Relaxed structures from a DFT study of interstitial C in Ga2O3 (C2/m)

They can include metastable forms and reference structures, such as a clean host or a free molecule. Learned potentials proposed many of the starting structures, and made any amorphous part.

A periodic cell (1 C, 68 Ga and 102 O atoms, charge +3, net moment 1 μB), relaxed in HSE06:
171
Lattice="-3.3507 -4.5598 -11.2842 -1.3888 -12.1593 5.641 -10.8679 6.0797 -5.6454" pbc="T T T"
Ga -13.485 1.514 -15.256
O -13.078 -4.576 -13.514
O -13.06 -1.544 -13.506
O -13.055 1.508 -13.474
Ga -10.161 -3.058 -12.96
Ga -10.133 -0.036 -13.001
O -9.163 -1.547 -12.663
Ga -13.416 -6.088 -12.352
Ga -13.406 -3.066 -12.357
Ga -13.428 -0.047 -12.376
Ga -7.314 -4.444 -12.191
O -11.509 -6.086 -11.666
O -11.507 -3.064 -11.672
O -11.509 -0.055 -11.723
O -5.411 -4.553 -11.57
O -7.452 -6.072 -10.997
O -13.563 -1.518 -10.952
O -13.558 -7.607 -10.94
O -13.569 -4.571 -10.946
O -7.449 -3.013 -10.876
Ga -11.638 1.345 -10.436
Ga -11.673 -7.605 -10.26
Ga -11.679 -4.577 -10.277
Ga -11.69 -1.568 -10.266
Ga -11.66 -10.643 -10.249
Ga -5.554 -6.069 -10.159
Ga -5.545 -3.018 -10.185
O -9.758 -7.6 -9.934
O -3.631 -6.079 -9.898
O -9.761 -4.552 -9.941
O -9.79 -1.501 -9.923
O -9.836 1.549 -9.875
Ga -8.804 -9.128 -9.587
Ga -8.791 -6.074 -9.632
Ga -8.812 -3.017 -9.597
Ga -8.797 0.016 -9.621
O -12.018 -12.173 -9.108
O -12.005 -9.124 -9.087
O -12.013 -6.085 -9.099
O -12.028 -3.06 -9.114
O -5.903 -1.502 -9.082
O -12.039 0.006 -9.128
O -5.927 -7.585 -9.043
O -5.921 -4.55 -9.044
O -8.36 -6.077 -7.852
O -8.321 0.008 -7.856
O -8.309 -12.151 -7.848
O -8.355 -9.112 -7.82
O -8.346 -3.028 -7.833
Ga -11.537 -3.015 -7.362
Ga -5.438 -10.642 -7.281
Ga -11.522 -9.141 -7.336
Ga -5.446 -7.6 -7.272
Ga -11.529 -6.067 -7.348
Ga -5.454 -4.555 -7.27
Ga -5.477 -1.512 -7.316
Ga -11.599 0.012 -7.342
O -10.573 1.519 -7.076
Ga -11.483 3.056 -7.064
O -4.463 -12.173 -7.027
O -10.583 -10.665 -6.988
O -4.451 -9.118 -7.021
O -10.607 -7.6 -6.964
O -4.454 -6.072 -7.005
O -10.593 -4.542 -6.997
O -4.465 -3.025 -7.005
O -10.589 -1.49 -7.048
O -10.485 4.565 -6.923
Ga -8.651 -13.648 -6.682
Ga -8.66 -10.639 -6.675
Ga -8.669 -7.591 -6.671
Ga -8.675 -4.555 -6.687
Ga -2.565 -3.053 -6.727
Ga -8.685 -1.505 -6.688
Ga -8.641 1.518 -6.696
O -6.777 -13.681 -6.001
O -6.781 -10.632 -5.99
O -12.87 -9.158 -5.973
O -6.789 -7.589 -5.987
O -12.874 -6.049 -5.981
O -6.805 -4.563 -5.994
O -6.789 -1.523 -5.997
O -6.771 1.518 -6.004
O -8.841 -12.142 -5.274
O -8.845 -9.112 -5.264
O -8.853 -6.08 -5.274
O -8.867 -3.047 -5.274
O -2.663 -1.525 -5.342
O -8.845 0.001 -5.295
O -8.812 3.024 -5.291
O -2.657 -4.513 -5.246
Ga -12.965 -7.601 -4.85
Ga -6.935 -12.141 -4.595
Ga -6.942 -9.113 -4.58
Ga -6.94 -6.076 -4.585
Ga -6.993 -3.053 -4.592
Ga -6.976 0.006 -4.599
Ga -6.915 3.021 -4.602
O -5.015 -15.213 -4.272
O -5.023 -12.164 -4.258
O -5.024 -9.116 -4.271
O -5.015 -6.06 -4.27
O -5.056 -3.074 -4.285
O -11.182 -1.527 -4.293
Ga -4.161 -1.524 -4.253
O -5.048 0.029 -4.277
O -11.159 1.531 -4.306
O -11.21 -7.598 -4.196
O -11.234 -4.592 -4.233
Ga -4.027 -13.682 -3.998
Ga -4.037 -10.638 -3.999
Ga -10.167 -9.118 -3.97
Ga -4.041 -7.591 -4.01
Ga -10.167 -6.079 -3.969
Ga -4.016 -4.56 -3.95
Ga -10.208 -3.05 -3.981
Ga -10.19 -0.006 -4
Ga -10.142 3.033 -3.988
O -7.275 -10.635 -3.43
O -7.275 -7.591 -3.43
O -7.292 -4.562 -3.43
O -7.279 -1.521 -3.446
O -7.285 1.515 -3.439
O -1.444 -2.645 -3.161
C -2.014 -1.516 -2.647
O -3.349 -1.518 -2.471
O -3.549 -13.688 -2.215
O -3.581 -10.638 -2.21
O -9.698 -9.122 -2.21
O -3.568 -7.583 -2.237
O -9.702 -6.073 -2.206
O -3.562 -4.537 -2.172
O -9.72 -3.047 -2.221
O -3.557 1.506 -2.168
Ga -6.823 -10.638 -1.66
Ga -6.795 -7.59 -1.667
Ga -6.802 -4.553 -1.669
Ga -6.829 -1.523 -1.676
O -5.847 -12.172 -1.354
O -5.826 -9.122 -1.365
O -5.812 -6.068 -1.369
O -11.96 -4.547 -1.419
O -5.786 -3.02 -1.421
O -5.788 -0.024 -1.421
Ga -3.949 -12.151 -1.099
Ga -3.936 -9.088 -1.107
Ga -3.913 -6.095 -1.052
Ga -10.021 -4.551 -1.051
Ga -9.969 -7.601 -1.043
Ga -3.961 -3.141 -0.909
O -2.038 -9.075 -0.438
O -8.132 -7.601 -0.365
O -2.042 -6.059 -0.365
O -8.137 -4.55 -0.371
O -2.064 -3.029 -0.288
O -4.079 -7.604 0.346
O -4.043 -10.693 0.393
O -10.194 -6.062 0.362
O -4.096 -4.572 0.41
Ga -2.166 -10.47 0.853
Ga -2.213 -7.549 1.047
Ga -2.205 -4.556 1.11
O -6.39 -9.136 1.382
O -6.413 -6.092 1.383
Ga -5.397 -10.643 1.694
Ga -5.414 -7.607 1.658
O -2.555 -9.126 2.165
O -2.555 -6.071 2.226
O -2.835 -12.546 2.48
Ga -2.116 -9.116 3.954
Ga -2.002 -12.163 4.22

The perfect supercell (32 Ga and 48 O atoms), relaxed in HSE06:
80
Lattice="-7.5171 -1.5199 5.6388 -6.1283 7.5996 -0.0022 -4.7395 -7.5996 -5.6432" pbc="T T T"
O -8.83 -3.04 -5.282
Ga -6.942 -6.08 -4.598
Ga -6.942 -3.04 -4.598
O -5.03 -6.079 -4.271
O -11.158 -1.52 -4.274
Ga -4.042 -4.56 -3.981
Ga -10.17 -3.04 -3.983
Ga -10.17 0 -3.983
O -7.282 -7.6 -3.44
O -7.282 -4.56 -3.44
O -7.282 -1.52 -3.44
O -9.714 -6.08 -2.208
O -9.714 -3.04 -2.208
O -3.586 -1.52 -2.206
O -9.714 0 -2.208
O -9.714 3.04 -2.208
Ga -6.826 -4.56 -1.664
Ga -12.954 -3.04 -1.667
Ga -6.826 -1.52 -1.664
Ga -12.954 0 -1.667
Ga -6.826 1.52 -1.664
O -11.966 -4.56 -1.376
O -5.838 -3.04 -1.374
O -11.966 -1.52 -1.376
O -5.838 0 -1.374
O -11.966 1.52 -1.376
O -5.838 3.04 -1.374
Ga -10.055 -7.6 -1.05
Ga -10.055 -4.56 -1.05
Ga -3.926 -3.04 -1.048
Ga -10.055 -1.52 -1.05
Ga -3.926 0 -1.048
Ga -10.055 1.52 -1.05
O -8.167 -4.56 -0.366
O -14.295 -3.04 -0.368
O -8.167 -1.52 -0.366
O -14.295 0 -0.368
O -2.038 0 -0.363
O -8.167 1.52 -0.366
O -8.167 4.56 -0.366
O -10.218 -6.08 0.359
O -10.218 -3.04 0.359
O -16.347 -1.52 0.357
O -4.09 -1.52 0.361
O -10.218 0 0.359
O -4.09 1.52 0.361
O -10.218 3.04 0.359
Ga -8.33 -3.04 1.043
Ga -14.459 -1.52 1.041
Ga -8.33 0 1.043
Ga -14.459 1.52 1.041
Ga -8.33 3.04 1.043
Ga -8.33 6.08 1.043
O -12.547 -4.56 1.367
O -6.419 -3.04 1.37
O -12.547 -1.52 1.367
O -6.419 0 1.37
O -12.547 1.52 1.367
O -6.419 3.04 1.37
Ga -11.559 -3.04 1.658
Ga -5.431 -1.52 1.66
Ga -11.559 0 1.658
Ga -5.431 1.52 1.66
Ga -11.559 3.04 1.658
O -8.671 -4.56 2.201
O -8.671 -1.52 2.201
O -14.799 0 2.199
O -8.671 1.52 2.201
O -8.671 4.56 2.201
O -11.103 0 3.433
O -11.103 3.04 3.433
O -11.103 6.08 3.433
Ga -8.215 -1.52 3.977
Ga -8.215 1.52 3.977
Ga -14.343 3.04 3.974
O -7.227 0 4.267
O -13.355 4.56 4.265
Ga -11.443 1.52 4.591
Ga -11.443 4.56 4.591
O -9.555 1.52 5.275

The perfect supercell (136 Ga and 204 O atoms), relaxed in HSE06:
340
Lattice="-8.9059 -7.5996 11.2798 -7.5171 13.6793 5.6388 -10.8679 -12.1593 -5.6454" pbc="T T T"
O -11.158 -10.639 -4.273
Ga -10.17 -9.119 -3.983
O -7.282 -7.6 -3.44
O -9.714 -9.12 -2.208
O -9.714 -6.08 -2.208
Ga -12.954 -12.159 -1.667
Ga -12.954 -9.12 -1.667
Ga -12.954 -6.08 -1.667
Ga -6.826 -4.56 -1.664
Ga -12.954 -3.04 -1.667
O -11.967 -10.639 -1.376
O -11.967 -7.6 -1.376
O -5.838 -6.08 -1.374
O -11.967 -4.56 -1.376
O -5.838 -3.04 -1.374
Ga -16.183 -3.04 -1.052
Ga -10.055 -7.6 -1.05
Ga -10.055 -4.56 -1.05
Ga -3.926 -3.04 -1.047
O -14.295 -12.159 -0.368
O -14.295 -9.12 -0.368
O -8.167 -7.6 -0.366
O -14.295 -6.08 -0.368
O -8.167 -4.56 -0.366
O -14.295 -3.04 -0.368
O -8.167 -1.52 -0.366
O -14.295 0 -0.368
O -16.347 -10.639 0.357
O -10.218 -9.119 0.359
O -16.347 -7.6 0.357
O -10.218 -6.08 0.359
O -16.347 -4.56 0.357
O -10.218 -3.04 0.359
O -16.347 -1.52 0.357
O -4.09 -1.52 0.362
O -10.218 0 0.359
O -16.347 1.52 0.357
Ga -14.459 -13.679 1.041
Ga -14.459 -10.639 1.041
Ga -14.459 -7.6 1.041
Ga -8.33 -6.08 1.043
Ga -14.459 -4.56 1.041
Ga -8.33 -3.04 1.043
Ga -14.459 -1.52 1.041
Ga -2.202 -1.52 1.045
Ga -8.33 0 1.043
Ga -14.459 1.52 1.041
Ga -2.202 1.52 1.045
Ga -8.33 3.04 1.043
O -12.547 -10.639 1.368
O -12.547 -7.6 1.368
O -6.418 -6.08 1.37
O -12.547 -4.56 1.368
O -18.675 -3.04 1.365
O -6.418 -3.04 1.37
O -12.547 -1.52 1.368
O -18.675 0 1.365
O -6.418 0 1.37
O -12.547 1.52 1.368
O -6.418 3.04 1.37
Ga -17.688 -10.639 1.656
Ga -11.559 -9.119 1.658
Ga -17.688 -7.6 1.656
Ga -11.559 -6.08 1.658
Ga -17.688 -4.56 1.656
Ga -5.431 -4.56 1.66
Ga -11.559 -3.04 1.658
Ga -17.688 -1.52 1.656
Ga -5.431 -1.52 1.66
Ga -11.559 0 1.658
Ga -17.688 1.52 1.656
Ga -5.431 1.52 1.66
Ga -11.559 3.04 1.658
O -14.799 -12.159 2.199
O -14.799 -9.119 2.199
O -8.671 -7.6 2.201
O -14.799 -6.08 2.199
O -8.671 -4.56 2.201
O -14.799 -3.04 2.199
O -8.671 -1.52 2.201
O -14.799 0 2.199
O -2.542 0 2.204
O -8.671 1.52 2.201
O -14.799 3.04 2.199
O -2.542 3.04 2.204
O -8.671 4.56 2.201
O -17.231 -16.719 3.431
O -17.231 -13.679 3.431
O -17.231 -10.639 3.431
O -11.103 -9.12 3.433
O -17.231 -7.6 3.431
O -11.103 -6.08 3.433
O -17.231 -4.56 3.431
O -4.975 -4.56 3.435
O -11.103 -3.04 3.433
O -17.231 -1.52 3.431
O -4.975 -1.52 3.435
O -11.103 0 3.433
O -17.231 1.52 3.431
O -4.975 1.52 3.435
O -11.103 3.04 3.433
O -4.975 4.56 3.435
O -11.103 6.08 3.433
O -4.975 7.6 3.435
Ga -14.343 -12.159 3.974
Ga -14.343 -9.12 3.974
Ga -8.215 -7.6 3.977
Ga -14.343 -6.08 3.974
Ga -20.471 -4.56 3.972
Ga -8.215 -4.56 3.977
Ga -14.343 -3.04 3.974
Ga -20.471 -1.52 3.972
Ga -8.215 -1.52 3.977
Ga -14.343 0 3.974
Ga -8.215 1.52 3.977
Ga -14.343 3.04 3.974
Ga -8.215 4.56 3.977
Ga -14.343 6.08 3.974
Ga -8.215 7.6 3.977
O -19.484 -12.159 4.262
O -13.355 -10.639 4.265
O -19.484 -9.12 4.262
O -13.355 -7.6 4.265
O -19.484 -6.08 4.262
O -7.227 -6.08 4.267
O -13.355 -4.56 4.265
O -19.484 -3.04 4.262
O -7.227 -3.04 4.267
O -13.355 -1.52 4.265
O -19.484 0 4.262
O -7.227 0 4.267
O -13.355 1.52 4.265
O -7.227 3.04 4.267
O -13.355 4.56 4.265
O -7.227 6.08 4.267
O -7.227 9.119 4.267
Ga -17.572 -15.199 4.589
Ga -17.572 -12.159 4.589
Ga -11.443 -10.639 4.591
Ga -17.572 -9.12 4.589
Ga -11.443 -7.6 4.591
Ga -17.572 -6.08 4.589
Ga -11.443 -4.56 4.591
Ga -17.572 -3.04 4.589
Ga -5.315 -3.04 4.594
Ga -11.443 -1.52 4.591
Ga -17.572 0 4.589
Ga -5.315 0 4.594
Ga -11.443 1.52 4.591
Ga -17.572 3.04 4.589
Ga -5.315 3.04 4.594
Ga -11.443 4.56 4.591
Ga -5.315 6.08 4.594
Ga -11.443 7.6 4.591
O -15.684 -15.199 5.273
O -15.684 -12.159 5.273
O -15.684 -9.12 5.273
O -9.556 -7.6 5.275
O -15.684 -6.08 5.273
O -21.812 -4.56 5.271
O -9.556 -4.56 5.275
O -15.684 -3.04 5.273
O -21.812 -1.52 5.271
O -9.556 -1.52 5.275
O -15.684 0 5.273
O -9.556 1.52 5.275
O -15.684 3.04 5.273
O -9.556 4.56 5.275
O -9.556 7.6 5.275
O -9.556 10.639 5.275
O -17.735 -16.719 5.998
O -17.735 -13.679 5.998
O -17.735 -10.639 5.998
O -11.607 -9.119 6
O -17.735 -7.6 5.998
O -11.607 -6.08 6
O -17.735 -4.56 5.998
O -5.479 -4.56 6.003
O -11.607 -3.04 6
O -17.735 -1.52 5.998
O -5.479 -1.52 6.003
O -11.607 0 6
O -17.735 1.52 5.998
O -11.607 3.04 6
O -11.607 6.08 6
O -11.607 9.12 6
Ga -15.847 -13.679 6.682
Ga -21.976 -12.159 6.68
Ga -15.847 -10.639 6.682
Ga -21.976 -9.119 6.68
Ga -9.719 -9.119 6.684
Ga -15.847 -7.6 6.682
Ga -21.976 -6.08 6.68
Ga -9.719 -6.08 6.684
Ga -15.847 -4.56 6.682
Ga -21.976 -3.04 6.68
Ga -9.719 -3.04 6.684
Ga -15.847 -1.52 6.682
Ga -9.719 0 6.684
Ga -15.847 1.52 6.682
Ga -9.719 3.04 6.684
Ga -15.847 4.56 6.682
Ga -9.719 6.08 6.684
Ga -9.719 9.12 6.684
O -20.064 -15.199 7.006
O -20.064 -12.159 7.006
O -13.936 -10.639 7.009
O -20.064 -9.119 7.006
O -13.936 -7.6 7.009
O -20.064 -6.08 7.006
O -7.807 -6.08 7.011
O -13.936 -4.56 7.009
O -20.064 -3.04 7.006
O -7.807 -3.04 7.011
O -13.936 -1.52 7.009
O -20.064 0 7.006
O -7.807 0 7.011
O -13.936 1.52 7.009
O -7.807 3.04 7.011
O -13.936 4.56 7.009
O -7.807 6.08 7.011
Ga -19.076 -13.679 7.297
Ga -12.948 -12.159 7.299
Ga -19.076 -10.639 7.297
Ga -12.948 -9.119 7.299
Ga -19.076 -7.6 7.297
Ga -12.948 -6.08 7.299
Ga -19.076 -4.56 7.297
Ga -6.82 -4.56 7.301
Ga -12.948 -3.04 7.299
Ga -19.076 -1.52 7.297
Ga -6.82 -1.52 7.301
Ga -12.948 0 7.299
Ga -19.076 1.52 7.297
Ga -12.948 3.04 7.299
Ga -12.948 6.08 7.299
O -22.316 -13.679 7.838
O -16.188 -12.159 7.84
O -22.316 -10.639 7.838
O -16.188 -9.119 7.84
O -22.316 -7.6 7.838
O -10.059 -7.6 7.842
O -16.188 -6.08 7.84
O -22.316 -4.56 7.838
O -10.059 -4.56 7.842
O -16.188 -3.04 7.84
O -22.316 -1.52 7.838
O -10.059 -1.52 7.842
O -16.188 0 7.84
O -10.059 1.52 7.842
O -16.188 3.04 7.84
O -10.059 4.56 7.842
O -10.059 7.6 7.842
O -10.059 10.639 7.842
O -18.62 -10.639 9.072
O -24.749 -9.12 9.07
O -12.492 -9.12 9.074
O -18.62 -7.6 9.072
O -24.749 -6.08 9.07
O -12.492 -6.08 9.074
O -18.62 -4.56 9.072
O -12.492 -3.04 9.074
O -18.62 -1.52 9.072
O -12.492 0 9.074
O -18.62 1.52 9.072
O -12.492 3.04 9.074
O -12.492 6.08 9.074
Ga -15.732 -9.12 9.615
Ga -21.86 -7.6 9.613
Ga -9.603 -7.6 9.618
Ga -15.732 -6.08 9.615
Ga -21.86 -4.56 9.613
Ga -9.603 -4.56 9.618
Ga -15.732 -3.04 9.615
Ga -21.86 -1.52 9.613
Ga -9.603 -1.52 9.618
Ga -15.732 0 9.615
Ga -9.603 1.52 9.618
Ga -15.732 3.04 9.615
Ga -9.603 4.56 9.618
O -20.872 -9.12 9.903
O -14.744 -7.6 9.906
O -20.872 -6.08 9.903
O -8.616 -6.08 9.908
O -14.744 -4.56 9.906
O -20.872 -3.04 9.903
O -8.616 -3.04 9.908
O -14.744 -1.52 9.906
O -20.872 0 9.903
O -14.744 1.52 9.906
O -14.744 4.56 9.906
Ga -18.961 -9.12 10.23
Ga -25.089 -7.6 10.228
Ga -12.832 -7.6 10.232
Ga -18.961 -6.08 10.23
Ga -25.089 -4.56 10.228
Ga -12.832 -4.56 10.232
Ga -18.961 -3.04 10.23
Ga -12.832 -1.52 10.232
Ga -18.961 0 10.23
Ga -12.832 1.52 10.232
Ga -12.832 4.56 10.232
Ga -12.832 7.6 10.232
O -10.944 -7.6 10.916
O -17.073 -6.08 10.914
O -23.201 -4.56 10.912
O -10.944 -4.56 10.916
O -17.073 -3.04 10.914
O -10.944 -1.52 10.916
O -17.073 0 10.914
O -10.944 1.52 10.916
O -17.073 3.04 10.914
O -10.944 4.56 10.916
O -12.996 -6.08 11.641
O -19.124 -4.56 11.639
O -12.996 -3.04 11.641
O -19.124 -1.52 11.639
O -12.996 0 11.641
O -19.124 1.52 11.639
O -12.996 3.04 11.641
O -12.996 6.08 11.641
Ga -23.365 -3.04 12.321
Ga -11.108 -3.04 12.325
Ga -17.236 -1.52 12.323
Ga -17.236 1.52 12.323
O -21.453 -3.04 12.647
O -15.324 -1.52 12.65
O -21.453 0 12.647
O -15.324 1.52 12.65
O -15.324 4.56 12.65
Ga -14.337 -3.04 12.94
Ga -20.465 -1.52 12.938
Ga -14.337 0 12.94
Ga -14.337 3.04 12.94
Ga -14.337 6.08 12.94
O -17.577 0 13.481
O -17.577 3.04 13.481
O -20.009 1.52 14.713
Ga -17.12 3.04 15.256
O -16.133 4.56 15.547

A periodic cell (1 C, 68 Ga and 102 O atoms, charge +3, net moment 1 μB), relaxed in HSE06:
171
Lattice="-3.3507 -4.5598 -11.2842 -1.3888 -12.1593 5.641 -10.8679 6.0797 -5.6454" pbc="T T T"
Ga -13.495 1.525 -15.255
O -13.054 -4.564 -13.488
O -13.052 -1.512 -13.524
O -13.05 1.548 -13.473
Ga -10.15 -3.015 -13.004
Ga -10.184 0.016 -12.957
O -9.193 -1.498 -12.669
O -9.206 -4.545 -12.637
Ga -13.405 -6.082 -12.385
Ga -13.418 -3.012 -12.388
Ga -13.383 -0.023 -12.355
O -11.519 -3.002 -11.725
O -11.483 -6.091 -11.578
O -5.408 -4.551 -11.635
O -11.522 0.023 -11.647
O -13.518 -7.606 -11.01
O -7.451 -6.068 -10.923
O -13.521 -4.622 -10.875
O -7.476 -3.041 -10.911
O -13.557 -1.528 -10.942
Ga -11.55 -7.748 -10.491
Ga -11.635 -4.4 -10.44
Ga -11.683 -10.692 -10.263
Ga -5.543 -6.072 -10.234
Ga -5.614 -3.049 -10.229
Ga -11.699 -1.47 -10.233
Ga -11.663 1.52 -10.209
O -9.784 -7.585 -9.876
O -3.628 -6.059 -9.913
O -9.836 -4.581 -9.875
O -9.799 -1.517 -9.929
O -9.769 1.539 -9.935
Ga -8.767 -9.12 -9.622
Ga -8.769 -6.069 -9.619
Ga -8.82 -3.037 -9.624
Ga -8.804 0.003 -9.632
O -12.055 -12.158 -9.085
O -12.001 -9.081 -9.135
O -5.878 -7.586 -9.075
O -5.899 -4.559 -9.072
O -12.035 -3.054 -9.123
O -5.894 -1.511 -9.087
O -12.031 0.017 -9.067
O -12.035 3.059 -9.086
O -12.397 -6.379 -8.736
O -14.257 -7.566 -8.202
C -13.046 -7.28 -8.183
O -8.295 -9.121 -7.86
O -8.308 -6.07 -7.854
O -8.315 -3.025 -7.87
O -8.336 -0.001 -7.864
O -8.318 -12.151 -7.85
Ga -5.44 -10.639 -7.292
Ga -11.552 -9.109 -7.32
Ga -5.403 -7.588 -7.31
Ga -5.396 -4.55 -7.317
Ga -11.601 -3.029 -7.338
Ga -5.448 -1.517 -7.319
Ga -11.561 0.007 -7.292
Ga -11.568 3.051 -7.3
O -10.541 -4.523 -7.069
O -4.389 -3.008 -7.065
O -4.454 -12.173 -6.973
O -10.581 -10.623 -7.04
O -4.439 -9.124 -7
O -10.5 -7.622 -7.005
O -4.415 -6.068 -7.014
O -10.592 -1.529 -7.035
O -10.579 1.532 -7.028
O -10.578 4.574 -7.031
Ga -11.361 -6.07 -6.838
Ga -8.682 -13.656 -6.678
Ga -8.661 -10.628 -6.7
Ga -8.584 -7.611 -6.701
Ga -8.594 -4.534 -6.713
Ga -8.677 -1.513 -6.706
Ga -8.667 1.522 -6.717
Ga -2.577 -3.166 -6.531
O -6.776 -13.675 -5.99
O -6.781 -10.635 -6.001
O -12.934 -9.079 -6.033
O -6.741 -7.589 -6.007
O -6.737 -4.545 -6.026
O -6.767 -1.517 -6.016
O -6.78 1.518 -6.024
O -12.946 -6.071 -5.937
O -2.724 -1.488 -5.367
O -8.85 -12.155 -5.288
O -8.807 -9.114 -5.293
O -8.823 -6.063 -5.308
O -8.81 -3.038 -5.309
O -8.83 -0.007 -5.297
O -8.83 3.045 -5.306
O -2.697 -4.573 -5.231
Ga -6.993 -12.134 -4.596
Ga -6.925 -9.12 -4.592
Ga -6.914 -6.084 -4.617
Ga -6.928 -3.029 -4.62
Ga -6.947 0.001 -4.627
Ga -6.953 3.042 -4.617
Ga -13.068 -7.587 -4.547
Ga -4.213 -13.672 -4.429
O -5.065 -15.224 -4.275
O -5.063 -12.116 -4.272
O -5.006 -9.128 -4.252
O -11.144 -7.573 -4.322
O -5.015 -6.084 -4.271
O -11.139 -4.582 -4.313
O -5.008 -3.036 -4.301
O -11.151 -1.52 -4.27
O -5.021 0.017 -4.299
O -11.151 1.522 -4.268
Ga -10.152 -9.107 -4.005
Ga -4.026 -7.6 -3.984
Ga -10.115 -6.084 -3.966
Ga -10.156 -3.039 -4.026
Ga -4.059 -1.508 -3.98
Ga -10.162 0.002 -3.995
Ga -10.171 3.049 -4.014
Ga -4.017 -10.632 -3.936
Ga -4.056 -4.565 -3.944
O -7.278 -7.593 -3.45
O -7.263 -4.559 -3.479
O -7.279 1.518 -3.472
O -7.297 -10.627 -3.438
O -7.266 -1.517 -3.445
O -9.718 -9.112 -2.229
O -3.543 -7.586 -2.214
O -9.698 -6.098 -2.208
O -3.587 -4.544 -2.186
O -9.691 -3.041 -2.248
O -3.601 -1.508 -2.213
O -3.599 1.536 -2.173
O -3.598 -10.66 -2.141
Ga -6.836 -10.623 -1.674
Ga -6.822 -7.603 -1.674
Ga -6.761 -4.582 -1.733
Ga -6.798 -1.516 -1.682
O -5.824 -12.159 -1.413
O -5.827 -9.119 -1.372
O -5.812 -6.097 -1.386
O -11.976 -4.53 -1.371
O -5.843 -3.041 -1.352
Ga -10.062 -7.618 -1.054
Ga -10.054 -4.58 -1.125
Ga -3.92 -9.058 -1.042
Ga -3.91 -6.068 -1.04
Ga -3.916 -3.027 -1.032
Ga -3.933 0.004 -1.036
Ga -4.055 -11.977 -0.818
O -8.136 -4.607 -0.455
O -2.039 -9.135 -0.361
O -8.167 -7.601 -0.375
O -2.033 -6.069 -0.351
O -2.036 -3.02 -0.356
O -4.084 -7.583 0.36
O -10.211 -6.05 0.351
O -4.085 -4.544 0.37
O -4.111 -10.579 0.453
Ga -2.189 -7.567 1.039
Ga -2.201 -10.601 1.117
Ga -2.196 -4.549 1.061
O -6.44 -9.087 1.375
O -6.43 -6.063 1.364
Ga -5.49 -10.602 1.722
Ga -5.429 -7.58 1.66
O -2.56 -12.144 2.233
O -2.547 -9.085 2.198
O -2.528 -6.073 2.216
Ga -2.097 -12.148 4.012
Ga -2.13 -9.103 3.958
